Relaxed point defects in Cd3Zn2TeSe4 (Imm2)

Each is one defect in a periodic cell, named by the atoms that it adds and removes. Nearby atoms may have rearranged, and its site needn't be the most stable one. Unless it was free, the lattice is the bulk crystal's, which may come from another functional.

Ti in place of one Cd atom (Cd14Se20Te5TiZn10, charge +2), loosely relaxed in r2SCAN+rVV10:
50
Lattice="-8.4308 0 -5.9294 -2.1077 10.7387 -2.9647 4.2154 0 -11.8589" pbc="T T T"
Te -4.362 10.72 -19.061
Zn -4.236 4.387 -17.579
Cd -4.238 8.205 -17.598
Se -2.106 4.498 -16.326
Se -2.113 8.379 -16.058
Se -6.326 8.401 -16.033
Cd -6.274 10.734 -14.765
Zn -2.151 6.346 -14.68
Zn -6.338 6.359 -14.67
Cd -2.131 2.495 -14.637
Se -0.028 6.235 -13.356
Se -4.236 6.219 -13.349
Se -4.211 2.327 -13.058
Se 0.008 2.365 -13.111
Te -8.464 10.731 -13.048
Cd 0.012 0.012 -11.944
Zn -4.223 4.381 -11.704
Zn -0.034 4.383 -11.709
Cd -8.399 8.305 -11.696
Cd -4.22 8.272 -11.7
Cd 0.007 8.252 -11.677
Se -2.119 4.516 -10.382
Se 2.081 4.502 -10.39
Se -6.321 4.491 -10.348
Te 2.268 0.011 -10.187
Te -2.003 0 -10.056
Se -6.325 8.355 -10.095
Se -2.1 8.391 -10.133
Ti -10.528 10.733 -8.916
Zn -2.093 6.37 -8.753
Cd -6.282 2.419 -8.734
Cd -2.103 2.465 -8.737
Cd 2.122 2.506 -8.69
Zn -6.283 6.34 -8.718
Se -8.422 6.177 -7.412
Se -0.007 6.248 -7.397
Se -4.175 6.251 -7.385
Se 0.008 2.36 -7.156
Se -4.207 2.379 -7.134
Se -8.429 2.2 -7.027
Cd -4.241 0 -6.035
Cd -0.031 0.004 -5.972
Zn -4.188 4.398 -5.761
Zn 0.032 4.386 -5.787
Cd -4.231 8.324 -5.781
Se -2.072 4.532 -4.432
Te -2.172 0.01 -4.18
Se -2.115 8.516 -4.04
Cd -2.108 2.441 -2.831
Zn -2.122 6.311 -2.746

Ti in place of one Cd atom (Cd14Se20Te5TiZn10, atomic moments summing to 1.6 μB), loosely relaxed in r2SCAN+rVV10:
50
Lattice="-8.4308 0 -5.9294 -2.1077 10.7387 -2.9647 4.2154 0 -11.8589" pbc="T T T"
Te -4.228 10.682 -18.933
Zn -4.218 4.394 -17.633
Ti -4.199 8.261 -17.56
Se -2.108 4.501 -16.297
Se -6.283 8.365 -16.059
Se -2.124 8.358 -16.05
Cd -2.108 2.415 -14.688
Zn -6.336 6.348 -14.665
Zn -2.109 6.342 -14.651
Se -4.221 6.238 -13.332
Se 0.003 6.244 -13.333
Se -4.208 2.367 -13.081
Se -0.002 2.372 -13.088
Cd -4.213 0.001 -11.898
Cd -0.012 0.005 -11.912
Zn -4.217 4.386 -11.705
Zn -0.006 4.387 -11.707
Cd -8.433 8.304 -11.688
Cd -4.205 8.307 -11.69
Cd 0.013 8.321 -11.697
Se -6.324 4.503 -10.375
Se -2.11 4.498 -10.37
Se 2.103 4.5 -10.373
Te -6.321 0.001 -10.094
Te -2.105 0.003 -10.088
Te 2.089 0.011 -10.103
Se -6.317 8.377 -10.11
Se -2.091 8.379 -10.109
Cd -6.308 2.441 -8.73
Cd -2.109 2.435 -8.718
Cd 2.109 2.44 -8.726
Zn -6.329 6.351 -8.744
Zn -2.116 6.354 -8.743
Se -4.216 6.241 -7.406
Se -0.006 6.243 -7.409
Se -8.43 6.271 -7.387
Se -8.412 2.371 -7.139
Se -4.215 2.366 -7.126
Se 0.003 2.369 -7.141
Cd -0.005 0.007 -5.957
Cd -8.42 0.017 -5.942
Cd -4.253 0.002 -5.943
Zn -4.218 4.399 -5.766
Zn -0.002 4.393 -5.776
Cd -4.21 8.321 -5.774
Se -2.101 4.511 -4.441
Te -2.113 0.02 -4.164
Se -2.115 8.39 -4.18
Cd -2.093 2.451 -2.787
Zn -2.108 6.364 -2.816

Ti in place of one Cd atom (Cd14Se20Te5TiZn10, charge -2, atomic moments summing to 1.6 μB), relaxed in r2SCAN+rVV10:
50
Lattice="-8.4308 0 -5.9294 -2.1077 10.7387 -2.9647 4.2154 0 -11.8589" pbc="T T T"
Te -4.231 10.592 -18.199
Zn -4.238 4.454 -17.706
Ti -4.227 8.118 -17.292
Se -2.096 4.481 -16.333
Se -6.413 8.267 -15.973
Se -2.054 8.307 -15.964
Cd -6.24 10.713 -14.94
Cd -2.125 2.522 -14.566
Zn -6.356 6.283 -14.592
Zn -2.03 6.284 -14.649
Se -4.185 6.23 -13.341
Se 0.047 6.251 -13.294
Te -8.419 10.726 -13.118
Se -4.27 2.427 -13.014
Se 0.023 2.43 -13.017
Cd 0.079 0.005 -11.899
Cd 0.022 8.469 -11.792
Zn -4.26 4.434 -11.66
Zn 0.062 4.427 -11.652
Cd -8.464 8.314 -11.651
Cd -4.193 8.304 -11.695
Te 2.44 0.004 -10.396
Se -2.099 4.536 -10.386
Se -6.358 4.452 -10.337
Se 2.15 4.464 -10.312
Se -6.295 8.294 -10.157
Te -2.052 0.013 -10.101
Se -2.061 8.414 -10.139
Cd 2.149 2.266 -8.806
Zn -6.341 6.336 -8.75
Zn -2.12 6.385 -8.757
Cd -6.34 2.38 -8.654
Cd -2.082 2.469 -8.731
Se -0.038 6.216 -7.377
Se -4.224 6.333 -7.416
Se -8.44 6.378 -7.378
Se 0.055 2.326 -7.183
Se -8.52 2.444 -7.18
Se -4.165 2.478 -7.173
Cd -4.977 0.011 -6.183
Cd -7.665 0.014 -6.132
Cd -0.129 0.006 -5.861
Zn 0.003 4.342 -5.788
Zn -4.179 4.466 -5.818
Cd -4.264 8.493 -5.845
Se -2.098 4.472 -4.458
Te -2.5 0.042 -4.433
Se -2.19 8.351 -4.22
Cd -2.162 2.337 -2.865
Zn -2.105 6.345 -2.854

Ti in place of one Cd atom (Cd14Se20Te5TiZn10, charge -4, atomic moments summing to 1.5 μB), loosely relaxed in r2SCAN+rVV10:
50
Lattice="-8.4308 0 -5.9294 -2.1077 10.7387 -2.9647 4.2154 0 -11.8589" pbc="T T T"
Cd -4.234 8.545 -17.756
Zn -4.108 4.536 -17.534
Se -2.016 4.461 -16.232
Se -2.243 8.261 -15.987
Se -6.294 8.437 -16.046
Cd -1.554 10.724 -15.105
Cd -2.128 2.191 -14.768
Zn -6.336 6.409 -14.694
Zn -2.125 6.292 -14.59
Se -4.251 6.221 -13.301
Se 0.02 6.275 -13.307
Se -4.194 2.328 -13.068
Se -0.122 2.449 -13.025
Cd -4.272 0.008 -11.708
Zn -4.239 4.352 -11.708
Zn -0.04 4.452 -11.672
Cd -8.537 8.42 -11.705
Cd -4.197 8.392 -11.734
Cd -0.04 8.383 -11.658
Se -6.371 4.43 -10.42
Se 2.111 4.538 -10.358
Te -6.669 0.014 -10.297
Te -1.867 0.003 -10.287
Se -2.137 4.476 -10.347
Se -6.365 8.38 -10.232
Te 2.446 0.019 -10.108
Se -2.133 8.426 -10.081
Zn -6.364 6.359 -8.894
Zn -2.098 6.379 -8.809
Cd -5.69 10.733 -8.793
Cd -6.471 2.348 -8.719
Cd -2.115 2.334 -8.744
Cd 2.098 2.409 -8.729
Se -4.254 6.214 -7.543
Se -8.359 6.291 -7.381
Se -0.014 6.307 -7.431
Se -4.288 2.317 -7.254
Se 0.003 2.323 -7.167
Se -8.437 2.542 -6.977
Zn -4.259 4.338 -5.927
Zn 0.003 4.372 -5.908
Cd -0.902 0.009 -5.782
Te -3.958 10.714 -5.711
Cd -4.252 7.932 -5.578
Te -6.194 0.004 -4.631
Se -2.129 4.475 -4.599
Se -2.069 8.182 -4.036
Ti -2.183 10.727 -3.436
Zn -2.036 6.163 -2.759
Cd -2.15 2.746 -2.645

Ti in place of one Cd atom (Cd14Se20Te5TiZn10, charge -3, atomic moments summing to 0.9 μB), loosely relaxed in r2SCAN+rVV10:
50
Lattice="-8.4308 0 -5.9294 -2.1077 10.7387 -2.9647 4.2154 0 -11.8589" pbc="T T T"
Te -4.044 10.562 -18.4
Zn -4.315 4.449 -17.755
Ti -3.753 8.099 -17.463
Se -2.129 4.52 -16.383
Se -6.112 8.237 -16.172
Se -2.104 8.441 -15.619
Cd -6.229 10.57 -14.932
Cd -2.15 2.453 -14.712
Zn -6.297 6.314 -14.699
Zn -2.149 6.233 -14.599
Se -4.236 6.17 -13.289
Se -0.051 6.208 -13.3
Te 0.472 10.737 -13.291
Se 0.024 2.368 -13.132
Te -8.349 10.709 -13.076
Se -4.178 2.303 -13.017
Te -4.188 10.708 -12.977
Cd 0.14 8.406 -11.783
Zn 0.048 4.336 -11.717
Cd 0.168 0.192 -11.635
Zn -4.34 4.314 -11.645
Cd -4.186 8.233 -11.584
Cd -8.594 8.253 -11.615
Se -2.078 4.435 -10.445
Se -6.352 4.618 -10.352
Se 2.115 4.391 -10.324
Se -1.963 8.369 -10.16
Se -6.371 8.247 -10.13
Cd -9.737 10.666 -9.282
Cd -6.976 10.734 -9.227
Cd -6.366 2.545 -8.811
Zn -1.989 6.286 -8.805
Cd -2.119 10.694 -8.827
Cd 2.185 2.248 -8.742
Cd -2.125 2.455 -8.689
Zn -6.449 7.48 -7.773
Se -4.041 6.204 -7.55
Se 0.071 6.23 -7.43
Se -8.723 6.346 -7.404
Se 0.054 2.294 -7.198
Se -8.48 2.423 -7.215
Se -4.258 2.45 -7.198
Cd -4.698 8.373 -5.976
Zn -4.129 4.486 -5.873
Zn 0.121 4.33 -5.814
Te -2.357 0.078 -4.493
Se -2.066 4.474 -4.508
Se -2.438 8.348 -4.369
Cd -2.084 2.35 -2.922
Zn -2.282 6.385 -2.94

Ti in place of one Cd atom (Cd14Se20Te5TiZn10, charge -1, atomic moments summing to 2.2 μB), loosely relaxed in r2SCAN+rVV10:
50
Lattice="-8.4308 0 -5.9294 -2.1077 10.7387 -2.9647 4.2154 0 -11.8589" pbc="T T T"
Te -4.223 10.639 -18.901
Zn -4.204 4.416 -17.625
Ti -4.231 8.226 -17.542
Se -2.091 4.496 -16.293
Se -2.15 8.359 -16.062
Se -6.302 8.362 -16.048
Cd -2.102 2.393 -14.7
Zn -6.338 6.347 -14.662
Zn -2.105 6.35 -14.666
Se -4.219 6.244 -13.343
Se 0.003 6.248 -13.338
Se -4.203 2.373 -13.086
Se 0.001 2.379 -13.087
Cd -4.241 0.006 -11.905
Cd -0.002 0.004 -11.924
Zn -4.214 4.392 -11.715
Zn -0.005 4.393 -11.708
Cd -8.435 8.301 -11.671
Cd -4.204 8.311 -11.692
Cd 0.007 8.327 -11.702
Se -6.323 4.503 -10.387
Se -2.109 4.496 -10.372
Se 2.105 4.509 -10.375
Te -6.324 0.004 -10.072
Te -2.112 0.005 -10.103
Te 2.102 0.02 -10.109
Se -6.31 8.378 -10.104
Se -2.091 8.375 -10.107
Cd -2.112 2.428 -8.721
Cd 2.115 2.447 -8.729
Cd -6.317 2.452 -8.723
Zn -6.33 6.346 -8.746
Zn -2.117 6.35 -8.742
Se -4.215 6.246 -7.409
Se -0.007 6.243 -7.408
Se -8.428 6.275 -7.388
Se -8.414 2.392 -7.123
Se -4.217 2.373 -7.126
Se 0.004 2.368 -7.148
Cd 0.005 0.005 -5.959
Cd -8.384 0.023 -5.946
Cd -4.274 0.006 -5.943
Zn -4.212 4.406 -5.77
Zn 0.002 4.389 -5.782
Cd -4.217 8.319 -5.758
Se -2.095 4.503 -4.444
Te -2.119 0.016 -4.174
Se -2.117 8.385 -4.167
Cd -2.085 2.44 -2.786
Zn -2.103 6.357 -2.816

Ti in place of one Cd atom (Cd14Se20Te5TiZn10, charge +1, atomic moments summing to 0.9 μB), loosely relaxed in r2SCAN+rVV10:
50
Lattice="-8.4308 0 -5.9294 -2.1077 10.7387 -2.9647 4.2154 0 -11.8589" pbc="T T T"
Zn -4.227 4.405 -17.616
Cd -4.236 8.277 -17.62
Se -2.115 4.504 -16.313
Te -2.245 0.025 -16.068
Se -6.324 8.396 -16.032
Se -2.128 8.386 -16.049
Cd -2.135 2.461 -14.656
Zn -6.333 6.36 -14.67
Zn -2.125 6.353 -14.674
Se -4.224 6.23 -13.346
Se -0.005 6.243 -13.348
Se -4.222 2.345 -13.062
Se -0.012 2.37 -13.103
Te 0.151 10.72 -13.128
Cd 0.033 0.016 -11.909
Cd -4.187 0.003 -11.83
Zn -4.224 4.388 -11.705
Zn -0.013 4.39 -11.712
Cd -8.41 8.292 -11.673
Cd -4.21 8.288 -11.699
Cd 0.015 8.299 -11.699
Se -6.323 4.504 -10.36
Se -2.113 4.517 -10.382
Se 2.098 4.509 -10.384
Te -6.342 0 -10.063
Te -2.032 0.009 -10.071
Se -6.308 8.364 -10.093
Se -2.092 8.393 -10.13
Zn -2.095 6.371 -8.752
Cd -6.294 2.449 -8.72
Cd -2.101 2.464 -8.729
Cd 2.12 2.458 -8.728
Zn -6.292 6.345 -8.721
Se -8.426 6.221 -7.415
Se -0.003 6.248 -7.4
Se -4.184 6.25 -7.396
Se 0.017 2.359 -7.157
Se -8.407 2.301 -7.103
Se -4.199 2.376 -7.131
Cd -4.255 0.004 -5.986
Cd -0.018 0.004 -5.959
Zn -4.213 4.402 -5.769
Zn 0.02 4.386 -5.786
Cd -4.23 8.306 -5.761
Se -2.091 4.517 -4.447
Te -2.163 0.011 -4.165
Se -2.132 8.442 -4.124
Cd -2.11 2.454 -2.807
Zn -2.115 6.327 -2.788
Ti 0.022 0.004 -0.091

Ti in place of one Cd atom (Cd14Se20Te5TiZn10, charge +2), loosely relaxed in HSE06:
50
Lattice="-8.4308 0 -5.9294 -2.1077 10.7387 -2.9647 4.2154 0 -11.8589" pbc="T T T"
Te -4.397 10.712 -19.072
Zn -4.228 4.393 -17.577
Cd -4.245 8.212 -17.593
Se -2.098 4.485 -16.315
Se -2.118 8.389 -16.066
Se -6.328 8.415 -16.039
Cd -6.279 10.734 -14.76
Zn -2.16 6.35 -14.678
Zn -6.339 6.371 -14.664
Cd -2.136 2.484 -14.637
Se -0.031 6.252 -13.356
Se -4.241 6.231 -13.334
Se -4.21 2.315 -13.065
Se 0.008 2.353 -13.122
Te -8.46 10.727 -13.067
Te -4.123 10.734 -13.036
Cd 0.002 0.009 -11.941
Zn -4.211 4.372 -11.703
Zn -0.03 4.382 -11.72
Cd -8.398 8.33 -11.696
Cd -4.226 8.29 -11.696
Cd 0.007 8.255 -11.665
Se -2.108 4.501 -10.373
Se 2.084 4.493 -10.379
Se -6.312 4.468 -10.337
Te 2.294 0.004 -10.196
Se -6.33 8.362 -10.095
Se -2.104 8.405 -10.137
Zn -2.086 6.375 -8.753
Cd -6.273 2.392 -8.741
Cd -2.101 2.448 -8.739
Cd 2.123 2.497 -8.685
Zn -6.282 6.333 -8.717
Se -8.421 6.193 -7.408
Se -4.17 6.276 -7.374
Se -0.007 6.265 -7.38
Se 0.009 2.358 -7.156
Se -4.205 2.37 -7.14
Se -8.429 2.191 -7.026
Cd -4.243 -0.001 -6.028
Cd -0.032 0.007 -5.963
Zn -4.181 4.4 -5.767
Zn 0.042 4.388 -5.776
Cd -4.237 8.35 -5.777
Se -2.072 4.513 -4.421
Te -2.178 0.009 -4.195
Se -2.115 8.53 -4.044
Ti -2.094 10.728 -3.012
Cd -2.112 2.42 -2.837
Zn -2.123 6.309 -2.747

Ti in place of one Cd atom (Cd14Se20Te5TiZn10, charge +1, atomic moments summing to 0.9 μB), relaxed in HSE06:
50
Lattice="-8.4308 0 -5.9294 -2.1077 10.7387 -2.9647 4.2154 0 -11.8589" pbc="T T T"
Te -4.351 10.733 -19.067
Zn -4.222 4.407 -17.602
Cd -4.243 8.292 -17.62
Se -2.1 4.493 -16.305
Se -2.128 8.397 -16.061
Se -6.328 8.404 -16.039
Cd -2.131 2.445 -14.661
Zn -6.329 6.367 -14.664
Zn -2.139 6.361 -14.677
Se -4.226 6.245 -13.328
Se -0.021 6.26 -13.34
Se -4.213 2.338 -13.074
Se -0.006 2.356 -13.115
Te -8.452 10.737 -13.05
Cd 0.021 0.014 -11.903
Cd -4.19 0.004 -11.831
Zn -4.205 4.38 -11.705
Zn -0.015 4.385 -11.72
Cd -8.414 8.316 -11.682
Cd -4.217 8.311 -11.693
Cd 0.013 8.312 -11.694
Se -2.101 4.503 -10.367
Se 2.095 4.496 -10.371
Se -6.308 4.484 -10.346
Te 2.243 0.009 -10.192
Te -2.049 0.007 -10.083
Se -6.32 8.38 -10.104
Se -2.094 8.405 -10.136
Cd -6.296 2.419 -8.723
Cd -2.095 2.443 -8.732
Cd 2.125 2.441 -8.728
Zn -6.304 6.351 -8.724
Zn -2.091 6.377 -8.748
Se -8.429 6.233 -7.4
Se -4.189 6.269 -7.387
Se 0 6.259 -7.386
Se 0.02 2.353 -7.162
Se -8.432 2.292 -7.087
Se -4.201 2.367 -7.144
Cd -4.253 0.007 -5.976
Cd -0.021 0.008 -5.951
Zn -4.194 4.398 -5.771
Zn 0.036 4.383 -5.778
Cd -4.231 8.332 -5.759
Se -2.08 4.504 -4.43
Te -2.15 0.006 -4.175
Se -2.109 8.448 -4.108
Cd -2.109 2.43 -2.815
Zn -2.122 6.324 -2.772
Ti 0.011 0.004 -0.112

Ti in place of one Cd atom (Cd14Se20Te5TiZn10, atomic moments summing to 1.7 μB), relaxed in HSE06:
50
Lattice="-8.4308 0 -5.9294 -2.1077 10.7387 -2.9647 4.2154 0 -11.8589" pbc="T T T"
Te -4.301 10.728 -19.042
Zn -4.217 4.407 -17.632
Cd -4.23 8.332 -17.618
Se -2.104 4.483 -16.297
Se -6.331 8.388 -16.034
Se -2.12 8.384 -16.043
Cd -2.116 2.404 -14.671
Zn -6.325 6.352 -14.668
Zn -2.118 6.35 -14.67
Se -4.217 6.248 -13.325
Se -0.009 6.255 -13.326
Se -4.215 2.349 -13.078
Se -0.004 2.356 -13.09
Te -4.196 10.737 -13.063
Te -8.426 10.731 -13.031
Cd -4.213 0.003 -11.86
Cd 0.022 0.004 -11.882
Zn -4.208 4.379 -11.705
Zn -0.003 4.384 -11.712
Cd -8.436 8.298 -11.672
Cd -4.215 8.316 -11.686
Cd 0.001 8.339 -11.698
Se -6.312 4.487 -10.357
Se -2.102 4.489 -10.362
Se 2.107 4.482 -10.364
Te 2.195 0.001 -10.162
Se -6.321 8.385 -10.104
Se -2.102 8.391 -10.11
Cd -6.338 10.737 -8.893
Cd -6.321 2.433 -8.707
Cd -2.097 2.425 -8.723
Cd 2.111 2.404 -8.736
Zn -6.328 6.355 -8.732
Zn -2.104 6.36 -8.738
Se -4.211 6.246 -7.399
Se 0.005 6.246 -7.396
Se -8.435 6.265 -7.398
Se -4.203 2.349 -7.14
Se 0.012 2.346 -7.143
Se -8.428 2.362 -7.126
Te -4.232 10.727 -7.105
Cd -0.003 -0.001 -5.918
Zn -4.206 4.382 -5.772
Zn 0.02 4.379 -5.773
Cd -4.216 8.293 -5.741
Se -2.096 4.477 -4.436
Se -2.11 8.372 -4.159
Ti -2.099 10.737 -3.081
Cd -2.096 2.431 -2.788
Zn -2.119 6.33 -2.803

Ti in place of one Cd atom (Cd14Se20Te5TiZn10, charge -2, atomic moments summing to 1.6 μB), relaxed in HSE06:
50
Lattice="-8.4308 0 -5.9294 -2.1077 10.7387 -2.9647 4.2154 0 -11.8589" pbc="T T T"
Cd -4.261 8.43 -17.675
Zn -4.198 4.442 -17.615
Se -2.086 4.494 -16.285
Te -2.302 0.029 -16.221
Se -2.166 8.382 -16.065
Se -6.333 8.391 -16.03
Cd -2.141 2.371 -14.704
Zn -6.309 6.345 -14.674
Zn -2.121 6.365 -14.664
Se -4.216 6.244 -13.318
Se -0.015 6.276 -13.316
Te 0.11 10.719 -13.192
Se -4.212 2.35 -13.068
Se -0.056 2.385 -13.084
Cd -4.213 0.005 -11.854
Cd 0.021 0.01 -11.914
Zn -4.202 4.377 -11.695
Zn 0.003 4.411 -11.696
Cd -8.364 8.292 -11.671
Cd -4.191 8.314 -11.681
Cd 0.002 8.371 -11.691
Se 2.119 4.481 -10.36
Se -6.314 4.483 -10.348
Se -2.099 4.485 -10.349
Te -2.076 0.005 -10.086
Se -6.275 8.386 -10.072
Se -2.093 8.38 -10.085
Te -6.321 0.009 -10.03
Cd -2.127 10.73 -8.857
Cd 2.122 2.359 -8.76
Cd -2.062 2.427 -8.697
Cd -6.339 2.452 -8.667
Zn -6.328 6.346 -8.721
Zn -2.082 6.342 -8.721
Se -4.202 6.235 -7.396
Se 0.021 6.235 -7.388
Se -8.428 6.286 -7.385
Se 0.041 2.332 -7.121
Se -8.459 2.394 -7.111
Se -4.192 2.355 -7.143
Te -4.227 10.722 -7.042
Cd -4.209 0.014 -5.903
Zn -4.198 4.374 -5.765
Zn 0.023 4.365 -5.763
Cd -4.234 8.26 -5.711
Se -2.099 4.462 -4.421
Se -2.076 8.285 -4.213
Ti -2.187 10.692 -3.289
Zn -2.118 6.306 -2.776
Cd -2.129 2.44 -2.746

Ti in place of one Cd atom (Cd14Se20Te5TiZn10, charge -4, atomic moments summing to 1.6 μB), relaxed in HSE06:
50
Lattice="-8.4308 0 -5.9294 -2.1077 10.7387 -2.9647 4.2154 0 -11.8589" pbc="T T T"
Cd -4.238 8.562 -17.757
Zn -4.107 4.525 -17.544
Se -2.024 4.447 -16.224
Se -6.291 8.445 -16.05
Se -2.243 8.268 -15.996
Cd -1.538 10.724 -15.11
Cd -2.127 2.182 -14.773
Zn -6.32 6.41 -14.69
Zn -2.117 6.293 -14.595
Se -4.239 6.232 -13.293
Se 0.017 6.287 -13.289
Te -3.978 10.737 -13.267
Se -4.192 2.314 -13.085
Se -0.126 2.443 -13.028
Cd -4.284 0.007 -11.703
Zn -4.232 4.341 -11.715
Zn -0.038 4.446 -11.668
Cd -8.544 8.437 -11.694
Cd -4.207 8.406 -11.728
Cd -0.037 8.399 -11.651
Se -6.359 4.42 -10.404
Se 2.117 4.526 -10.352
Te -6.703 0.009 -10.287
Se -2.139 4.455 -10.34
Se -6.37 8.379 -10.23
Te 2.477 0.012 -10.127
Se -2.136 8.414 -10.091
Zn -6.37 6.362 -8.879
Zn -2.095 6.371 -8.805
Cd -5.704 10.733 -8.797
Cd -6.471 2.332 -8.717
Cd -2.115 2.316 -8.74
Cd 2.099 2.395 -8.737
Se -4.252 6.22 -7.523
Se -8.374 6.312 -7.367
Se -0.007 6.328 -7.424
Se -4.286 2.318 -7.258
Se 0.005 2.342 -7.173
Se -8.444 2.543 -7.007
Zn -4.256 4.33 -5.911
Zn 0.016 4.39 -5.896
Cd -0.895 0.014 -5.801
Te -3.921 10.718 -5.702
Cd -4.262 7.954 -5.582
Te -6.217 0.006 -4.641
Se -2.123 4.459 -4.576
Se -2.09 8.18 -4.067
Ti -2.176 10.723 -3.456
Zn -2.049 6.182 -2.758
Cd -2.158 2.732 -2.637

Ti in place of one Cd atom (Cd14Se20Te5TiZn10, charge -3, atomic moments summing to 0.9 μB), relaxed in HSE06:
50
Lattice="-8.4308 0 -5.9294 -2.1077 10.7387 -2.9647 4.2154 0 -11.8589" pbc="T T T"
Te -4.418 10.62 -19.023
Cd -4.215 8.24 -17.542
Se -2.035 4.413 -16.332
Se -2.121 8.348 -16
Se -6.309 8.39 -15.921
Cd -2.104 2.32 -14.674
Zn -2.083 6.307 -14.712
Zn -6.372 6.314 -14.639
Ti 1.573 10.426 -14.4
Se 0.113 2.501 -13.328
Se -0.004 6.238 -13.281
Se -4.185 6.299 -13.348
Se -4.196 2.402 -13.054
Cd 1.115 0.147 -12.512
Te -0.223 10.691 -12.477
Se 3.58 1.939 -12.187
Cd -4.212 8.518 -11.859
Cd -4.142 0.062 -11.753
Zn 0.024 4.276 -11.684
Zn -4.131 4.455 -11.722
Cd -8.488 8.441 -11.633
Cd -0.029 8.133 -11.469
Se -6.27 4.626 -10.519
Te -1.724 0.043 -10.434
Se -2.093 4.427 -10.319
Se 2.058 4.524 -10.325
Se -6.286 8.496 -10.165
Se -2.238 8.335 -10.051
Te -6.315 0.136 -10.026
Cd -2.175 2.214 -8.772
Zn -6.35 6.412 -8.849
Cd -2.118 10.713 -8.841
Zn -2.168 6.296 -8.715
Cd 2.05 2.595 -8.601
Cd -6.902 2.654 -8.641
Se -8.41 6.237 -7.437
Se -4.274 6.176 -7.417
Se -0.065 6.361 -7.363
Se -4.351 2.311 -7.278
Se -0.112 2.381 -7.066
Te -4.275 10.726 -7.057
Zn -7.768 4.001 -6.419
Cd -4.307 0.083 -5.894
Zn -4.181 4.253 -5.799
Zn -0.002 4.472 -5.782
Cd -4.274 8.222 -5.753
Se -2.106 4.526 -4.465
Se -2.176 8.41 -4.115
Cd -1.453 2.48 -2.833
Zn -2.134 6.329 -2.8

Ti in place of one Cd atom (Cd14Se20Te5TiZn10, charge -1, atomic moments summing to 1.1 μB), relaxed in HSE06:
50
Lattice="-8.4308 0 -5.9294 -2.1077 10.7387 -2.9647 4.2154 0 -11.8589" pbc="T T T"
Cd -4.322 8.461 -17.674
Zn -4.236 4.477 -17.596
Te -2.47 -0.001 -16.297
Se -2.124 4.448 -16.285
Se -2.233 8.336 -16.057
Se -6.344 8.396 -15.969
Cd -2.228 2.294 -14.721
Zn -2.161 6.323 -14.673
Zn -6.311 6.353 -14.638
Se -4.231 6.258 -13.276
Se -0.045 6.293 -13.306
Se -0.132 2.41 -13.108
Se -4.244 2.368 -13.008
Cd 0.836 0.012 -12.305
Cd -4.06 0.015 -11.759
Cd -4.22 8.474 -11.785
Zn -4.194 4.399 -11.658
Zn -0.056 4.412 -11.714
Cd -8.444 8.315 -11.658
Cd -0.031 8.327 -11.61
Te -1.703 0 -10.347
Se -6.346 4.489 -10.335
Se -2.115 4.467 -10.3
Se 2.07 4.498 -10.348
Te -6.298 0.001 -10.078
Se -6.298 8.405 -10.134
Se -2.165 8.362 -10.087
Te 2.32 0.022 -9.91
Cd -2.099 10.731 -8.913
Cd -2.119 2.256 -8.807
Cd -6.367 2.424 -8.684
Cd 2.067 2.459 -8.657
Zn -2.133 6.339 -8.7
Zn -6.347 6.379 -8.736
Se -0.013 6.248 -7.371
Se -8.462 6.307 -7.385
Se -4.246 6.251 -7.377
Se -4.205 2.326 -7.175
Se -8.47 2.445 -7.096
Se -0.058 2.361 -7.119
Te -4.242 10.719 -7.138
Cd -4.335 -0.001 -5.882
Zn -4.232 4.358 -5.787
Zn -0.024 4.386 -5.745
Cd -4.297 8.309 -5.692
Se -2.14 4.435 -4.415
Se -2.132 8.275 -4.16
Ti -2.469 10.722 -3.404
Zn -2.15 6.269 -2.769
Cd -2.183 2.388 -2.732
